Relaxed structures: I-4 Ti3Ge(100) on Fm-3m Cu(100)

1 cell of Ti3Ge(100) on 8 of Cu(100), with [001] along [011]; the film is strained by −0.9% and −1.6% in the plane and +0.9% along its normal. The learned potential PET-MAD placed the film on the substrate, for up to three pairs of terminations. DFT then relaxed up to 6 Å on each side of the interface, with the rest of the substrate held and the rest of the film rigid, and the same atoms of each slab alone.

The interface (56 Cu, 12 Ge and 36 Ti atoms), relaxed in r2SCAN+rVV10:
104
Lattice="5.0479 0 0 0 10.0957 0 0 0 40.32" pbc="T T F"
Cu 0 2.523 6.825
Cu 2.524 2.523 6.825
Cu 0 5.047 6.825
Cu 2.524 5.047 6.825
Cu 0 7.571 6.825
Cu 2.524 7.571 6.825
Cu 0 10.095 6.825
Cu 2.524 10.095 6.825
Cu 1.261 1.261 8.543
Cu 3.785 1.261 8.543
Cu 1.261 3.784 8.543
Cu 3.785 3.784 8.543
Cu 1.261 6.308 8.543
Cu 3.785 6.308 8.543
Cu 1.261 8.832 8.543
Cu 3.785 8.832 8.543
Cu 0.001 0.001 10.32
Cu 2.525 0.001 10.32
Cu 0.001 2.525 10.32
Cu 2.525 2.525 10.32
Cu 0.001 5.049 10.32
Cu 2.525 5.049 10.32
Cu 0.001 7.573 10.32
Cu 2.525 7.573 10.32
Cu 1.262 1.262 12.074
Cu 3.786 1.262 12.074
Cu 1.262 3.786 12.074
Cu 3.786 3.786 12.074
Cu 1.262 6.31 12.074
Cu 3.786 6.31 12.074
Cu 1.262 8.834 12.074
Cu 3.786 8.834 12.074
Cu 0.031 0 13.778
Cu 2.515 0.023 13.781
Cu 0.03 2.549 13.834
Cu 2.52 2.532 13.845
Cu 2.507 7.54 13.847
Cu 0.001 5.054 13.915
Cu 2.506 5.052 13.901
Cu 5.046 7.537 13.854
Cu 3.889 1.23 15.493
Cu 1.254 8.884 15.544
Cu 3.759 8.917 15.46
Cu 1.29 1.189 15.635
Cu 3.756 3.745 15.629
Cu 1.265 3.723 15.702
Cu 3.752 6.347 15.692
Cu 1.265 6.327 15.787
Cu 2.693 2.243 17.234
Cu 4.95 4.91 17.302
Cu 2.534 7.936 17.308
Cu 4.969 8.002 17.3
Cu 0.128 2.279 17.596
Cu 3.811 0.105 17.718
Cu 2.236 4.468 17.964
Cu 1.3 9.979 18.252
Ge 3.657 6.261 18.817
Ti 1.118 6.695 18.975
Ti 1.97 2.25 19.552
Ti 4.825 4.017 19.683
Ti 3.404 8.635 19.838
Ti 4.707 1.033 20.125
Ge 0.863 8.723 20.542
Ti 2.256 5.052 20.731
Ti 4.732 6.425 21.345
Ge 3.391 2.803 21.54
Ti 2.287 0.363 21.715
Ti 0.864 2.906 22.107
Ti 2.424 7.487 22.437
Ti 4.603 9.38 22.711
Ge 1.133 5.347 23.202
Ti 3.634 4.68 23.311
Ti 3.621 1.775 23.909
Ge 1.125 1.109 23.972
Ti 4.607 7.207 24.448
Ti 2.442 9.103 24.689
Ti 0.9 3.493 25.041
Ti 2.301 6.1 25.468
Ge 3.396 3.607 25.717
Ti 4.741 0.058 25.818
Ti 2.214 1.368 26.479
Ge 0.87 7.908 26.582
Ti 4.82 5.418 26.831
Ti 3.422 8.033 27.257
Ti 4.972 2.418 27.616
Ti 2.084 4.309 27.854
Ge 3.638 0.335 28.328
Ti 1.09 9.757 28.404
Ti 1.103 6.823 28.981
Ge 3.65 6.147 29.078
Ti 2.091 2.187 29.652
Ti 4.941 4.031 29.873
Ti 3.369 8.575 30.152
Ti 4.816 1.073 30.586
Ge 0.812 8.683 30.745
Ti 2.237 5.065 30.953
Ti 4.71 6.462 31.583
Ti 2.192 0.403 31.891
Ge 3.416 2.735 31.989
Ti 0.906 3.012 32.316
Ti 2.253 7.432 32.518
Ti 4.486 9.279 32.746
Ti 3.5 4.847 33.434
Ge 1.026 5.353 33.568

The strained slab of I-4 Ti3Ge(100) alone (12 Ge and 36 Ti atoms), relaxed in r2SCAN+rVV10:
48
Lattice="5.0479 0 0 0 10.0957 0 0 0 28" pbc="T T F"
Ge 3.579 6.132 6.529
Ti 1.005 6.64 6.692
Ti 1.971 2.362 7.41
Ti 4.779 4.047 7.603
Ti 3.432 8.429 7.833
Ti 4.772 1.001 8.208
Ge 0.903 8.701 8.21
Ti 2.242 5.066 8.541
Ti 4.76 6.388 9.17
Ge 3.377 2.821 9.416
Ti 2.302 0.355 9.528
Ti 0.867 2.937 9.98
Ti 2.446 7.483 10.303
Ti 4.642 9.369 10.487
Ge 1.155 5.36 11.06
Ti 3.653 4.685 11.173
Ge 1.137 1.099 11.809
Ti 3.634 1.77 11.756
Ti 4.629 7.209 12.299
Ti 2.464 9.105 12.54
Ti 0.922 3.496 12.892
Ti 2.323 6.103 13.319
Ge 3.418 3.61 13.568
Ti 4.763 0.06 13.669
Ti 2.236 1.37 14.331
Ge 0.892 7.91 14.433
Ti 4.842 5.42 14.682
Ti 3.444 8.035 15.108
Ti 4.994 2.42 15.467
Ti 2.106 4.312 15.706
Ge 3.66 0.337 16.179
Ti 1.112 9.759 16.255
Ti 1.125 6.825 16.832
Ge 3.672 6.15 16.929
Ti 2.113 2.189 17.504
Ti 4.963 4.033 17.724
Ti 3.391 8.577 18.004
Ti 4.838 1.075 18.437
Ge 0.834 8.686 18.596
Ti 2.259 5.067 18.805
Ti 4.732 6.464 19.434
Ti 2.214 0.405 19.742
Ge 3.438 2.738 19.84
Ti 0.928 3.014 20.167
Ti 2.275 7.435 20.369
Ti 4.508 9.281 20.598
Ti 3.522 4.849 21.285
Ge 1.048 5.356 21.419

The interface (56 Cu, 12 Ge and 36 Ti atoms), relaxed in r2SCAN+rVV10:
104
Lattice="5.0479 0 0 0 10.0957 0 0 0 40.32" pbc="T T F"
Cu 0 2.523 7.039
Cu 2.524 2.523 7.039
Cu 0 5.047 7.039
Cu 2.524 5.047 7.039
Cu 0 7.571 7.039
Cu 2.524 7.571 7.039
Cu 0 10.095 7.039
Cu 2.524 10.095 7.039
Cu 1.261 1.261 8.757
Cu 3.785 1.261 8.757
Cu 1.261 3.784 8.757
Cu 3.785 3.784 8.757
Cu 1.261 6.308 8.757
Cu 3.785 6.308 8.757
Cu 1.261 8.832 8.757
Cu 3.785 8.832 8.757
Cu 0.001 0.001 10.534
Cu 2.525 0.001 10.534
Cu 0.001 2.525 10.534
Cu 2.525 2.525 10.534
Cu 0.001 5.049 10.534
Cu 2.525 5.049 10.534
Cu 0.001 7.573 10.534
Cu 2.525 7.573 10.534
Cu 1.262 1.262 12.288
Cu 3.786 1.262 12.288
Cu 1.262 3.786 12.288
Cu 3.786 3.786 12.288
Cu 1.262 6.31 12.288
Cu 3.786 6.31 12.288
Cu 1.262 8.834 12.288
Cu 3.786 8.834 12.288
Cu 0.003 5.059 14.033
Cu 5.032 7.556 14.037
Cu 0.006 2.536 14.062
Cu 2.529 2.534 14.072
Cu 2.525 5.046 14.051
Cu 2.513 7.57 14.056
Cu 2.521 10.088 14.072
Cu 5.042 10.087 14.061
Cu 1.25 1.255 15.822
Cu 3.804 1.274 15.823
Cu 1.255 3.839 15.825
Cu 3.843 3.846 15.849
Cu 1.238 6.312 15.838
Cu 3.771 6.291 15.849
Cu 1.204 8.78 15.837
Cu 3.782 8.784 15.818
Cu 2.56 2.62 17.452
Cu 2.491 9.983 17.472
Cu 4.992 10.093 17.634
Cu 0.088 2.56 17.67
Cu 0.029 5.096 17.743
Cu 2.478 5.076 17.68
Cu 2.502 7.517 17.666
Cu 4.974 7.542 17.672
Ti 2.396 1.297 19.461
Ti 3.748 3.821 19.54
Ti 1.171 8.729 19.584
Ge 4.911 1.271 19.784
Ti 3.689 8.938 19.824
Ge 2.417 6.223 19.948
Ti 1.2 3.605 20.151
Ti 4.947 6.156 20.704
Ti 1.356 0.33 21.682
Ti 3.582 2.43 21.758
Ge 5.008 8.358 22.009
Ti 2.477 7.763 22.105
Ti 2.568 4.947 22.444
Ge 0.098 4.311 22.595
Ti 3.602 0.196 23.256
Ti 1.354 2.171 23.528
Ti 4.907 6.571 23.831
Ti 1.237 9.199 24.237
Ge 2.369 6.717 24.481
Ti 3.714 3.168 24.581
Ti 1.187 4.478 25.243
Ge 4.891 0.922 25.345
Ti 3.793 8.528 25.595
Ti 2.395 1.047 26.02
Ti 3.945 5.528 26.38
Ti 1.056 7.419 26.618
Ge 2.615 3.44 27.115
Ti 0.062 2.739 27.199
Ge 2.611 9.257 27.847
Ti 0.059 9.951 27.764
Ti 1.056 5.269 28.35
Ti 3.949 7.169 28.615
Ti 2.367 1.578 28.908
Ti 3.79 4.168 29.36
Ge 4.867 1.697 29.593
Ti 1.198 8.205 29.728
Ti 3.711 9.549 30.389
Ge 2.369 5.962 30.481
Ti 1.229 3.495 30.798
Ti 4.921 6.073 31.231
Ti 1.347 0.512 31.469
Ti 3.589 2.394 31.732
Ti 2.594 7.859 32.212
Ge 0.117 8.384 32.339
Ti 2.461 4.888 32.834
Ti 3.811 0.268 33.111
Ge 4.972 4.355 33.158
Ti 1.253 2.259 33.375

The strained slab of I-4 Ti3Ge(100) alone (12 Ge and 36 Ti atoms), relaxed in r2SCAN+rVV10:
48
Lattice="5.0479 0 0 0 10.0957 0 0 0 28" pbc="T T F"
Ti 2.424 1.436 6.816
Ge 4.932 1.551 7.071
Ti 3.712 3.95 7.133
Ti 1.317 8.505 7.443
Ge 2.219 5.977 7.862
Ti 3.683 9.6 8.166
Ti 1.257 3.44 8.335
Ti 4.79 6.063 8.697
Ti 1.364 0.499 9.197
Ti 3.595 2.326 9.354
Ge 0.09 8.407 9.847
Ti 2.577 7.75 9.914
Ti 2.539 4.912 10.396
Ge 0.046 4.245 10.566
Ti 3.567 0.177 11.092
Ti 1.359 2.141 11.338
Ti 4.875 6.606 11.673
Ti 1.233 9.194 12.099
Ge 2.335 6.704 12.337
Ti 3.68 3.155 12.438
Ti 1.153 4.465 13.1
Ge 4.857 0.909 13.202
Ti 3.76 8.515 13.451
Ti 2.361 1.034 13.877
Ti 3.911 5.515 14.237
Ti 1.023 7.406 14.475
Ge 2.581 3.427 14.972
Ti 0.028 2.726 15.056
Ti 0.025 9.938 15.62
Ge 2.578 9.244 15.704
Ti 1.022 5.256 16.206
Ti 3.915 7.156 16.472
Ti 2.333 1.565 16.765
Ti 3.757 4.155 17.217
Ge 4.833 1.683 17.45
Ti 1.165 8.192 17.584
Ti 3.677 9.536 18.245
Ge 2.335 5.949 18.337
Ti 1.196 3.482 18.654
Ti 4.888 6.06 19.088
Ti 1.313 0.499 19.325
Ti 3.555 2.381 19.589
Ti 2.56 7.846 20.068
Ge 0.083 8.371 20.196
Ti 2.428 4.875 20.691
Ti 3.777 0.255 20.967
Ge 4.938 4.342 21.014
Ti 1.219 2.246 21.232

The interface (56 Cu, 12 Ge and 36 Ti atoms), relaxed in r2SCAN+rVV10:
104
Lattice="5.0479 0 0 0 10.0957 0 0 0 40.32" pbc="T T F"
Cu 0 2.523 6.836
Cu 2.524 2.523 6.836
Cu 0 5.047 6.836
Cu 2.524 5.047 6.836
Cu 0 7.571 6.836
Cu 2.524 7.571 6.836
Cu 0 10.095 6.836
Cu 2.524 10.095 6.836
Cu 1.261 1.261 8.554
Cu 3.785 1.261 8.554
Cu 1.261 3.784 8.554
Cu 3.785 3.784 8.554
Cu 1.261 6.308 8.554
Cu 3.785 6.308 8.554
Cu 1.261 8.832 8.554
Cu 3.785 8.832 8.554
Cu 0.001 0.001 10.332
Cu 2.525 0.001 10.332
Cu 0.001 2.525 10.332
Cu 2.525 2.525 10.332
Cu 0.001 5.049 10.332
Cu 2.525 5.049 10.332
Cu 0.001 7.573 10.332
Cu 2.525 7.573 10.332
Cu 1.262 1.262 12.086
Cu 3.786 1.262 12.086
Cu 1.262 3.786 12.086
Cu 3.786 3.786 12.086
Cu 1.262 6.31 12.086
Cu 3.786 6.31 12.086
Cu 1.262 8.834 12.086
Cu 3.786 8.834 12.086
Cu 2.532 2.508 13.805
Cu 5.045 2.5 13.843
Cu 2.608 10.061 13.845
Cu 5.009 5.047 13.887
Cu 2.454 5.053 13.894
Cu 2.471 7.62 13.873
Cu 5.024 7.611 13.854
Cu 0.059 10.083 13.871
Cu 1.436 1.177 15.499
Cu 3.681 3.696 15.564
Cu 1.122 6.431 15.649
Cu 3.691 6.428 15.557
Cu 3.925 1.269 15.744
Cu 1.173 3.628 15.676
Cu 3.89 8.922 15.701
Cu 1.293 8.834 15.838
Cu 4.769 5.001 17.147
Cu 2.322 5.139 17.152
Cu 0.56 1.952 17.448
Cu 2.504 0.102 17.463
Cu 2.973 7.729 17.545
Cu 3.105 2.938 17.863
Cu 4.96 9.578 18.192
Cu 0.843 6.748 18.339
Ti 0.863 3.912 19.039
Ti 3.354 5.857 19.292
Ge 4.436 1.783 19.518
Ti 1.923 1.242 19.644
Ti 2.125 8.508 19.937
Ge 4.678 7.905 20.131
Ti 3.036 3.753 20.791
Ti 0.857 5.699 21.017
Ti 4.416 0.048 21.32
Ti 0.736 2.669 21.726
Ge 1.885 0.11 21.963
Ti 3.221 6.793 22.036
Ti 0.701 8.039 22.753
Ge 4.366 4.499 22.875
Ti 3.27 1.98 23.089
Ti 1.873 4.6 23.537
Ti 3.462 9.089 23.886
Ti 0.569 0.876 24.114
Ge 2.122 7.003 24.613
Ti 4.617 6.302 24.697
Ge 2.119 2.724 25.345
Ti 4.613 3.418 25.262
Ti 0.563 8.832 25.847
Ti 3.446 0.633 26.088
Ti 1.904 5.119 26.44
Ti 3.305 7.726 26.867
Ge 4.399 5.232 27.116
Ti 0.697 1.683 27.217
Ti 3.218 2.993 27.878
Ge 1.874 9.533 27.981
Ti 0.776 7.043 28.23
Ti 4.419 9.66 28.668
Ti 0.914 4.013 28.988
Ti 3.089 5.942 29.227
Ge 4.622 1.927 29.76
Ti 2.066 1.244 29.915
Ti 2.075 8.488 30.394
Ge 4.639 7.802 30.466
Ti 3.1 3.817 30.974
Ti 0.918 5.666 31.149
Ti 4.359 0.049 31.594
Ti 0.771 2.714 31.981
Ti 3.216 6.675 32.216
Ge 1.805 0.152 32.449
Ti 0.813 7.772 32.89
Ti 3.264 2.212 33.194
Ge 4.433 4.604 33.291
Ti 1.915 4.708 33.548

The strained slab of I-4 Ti3Ge(100) alone (12 Ge and 36 Ti atoms), relaxed in r2SCAN+rVV10:
48
Lattice="5.0479 0 0 0 10.0957 0 0 0 28" pbc="T T F"
Ti 0.8 3.924 6.781
Ge 4.51 1.821 6.964
Ti 3.372 5.899 7.05
Ti 1.998 1.296 7.318
Ge 4.633 7.918 7.84
Ti 2.068 8.421 7.954
Ti 3.13 3.764 8.409
Ti 0.841 5.654 8.669
Ti 4.41 0.134 8.916
Ti 0.738 2.689 9.347
Ge 1.86 0.221 9.666
Ti 3.183 6.705 9.731
Ti 0.687 8.103 10.449
Ge 4.37 4.481 10.564
Ti 3.295 2.001 10.783
Ti 1.868 4.593 11.226
Ti 3.426 9.118 11.545
Ti 0.566 0.889 11.834
Ge 2.116 7.012 12.295
Ti 4.611 6.311 12.379
Ti 4.607 3.428 12.944
Ge 2.113 2.734 13.027
Ti 0.557 8.841 13.53
Ti 3.44 0.642 13.77
Ti 1.898 5.128 14.122
Ti 3.299 7.735 14.549
Ge 4.394 5.242 14.798
Ti 0.691 1.692 14.899
Ti 3.212 3.002 15.561
Ge 1.868 9.543 15.663
Ti 0.77 7.052 15.912
Ti 4.413 9.669 16.35
Ti 0.908 4.022 16.67
Ti 3.083 5.951 16.909
Ge 4.616 1.936 17.442
Ti 2.06 1.253 17.597
Ge 4.633 7.811 18.148
Ti 2.069 8.497 18.076
Ti 3.094 3.826 18.656
Ti 0.912 5.675 18.831
Ti 4.353 0.058 19.276
Ti 0.765 2.723 19.663
Ti 3.211 6.684 19.898
Ge 1.799 0.162 20.131
Ti 0.807 7.781 20.572
Ti 3.258 2.221 20.876
Ge 4.427 4.613 20.973
Ti 1.909 4.717 21.23
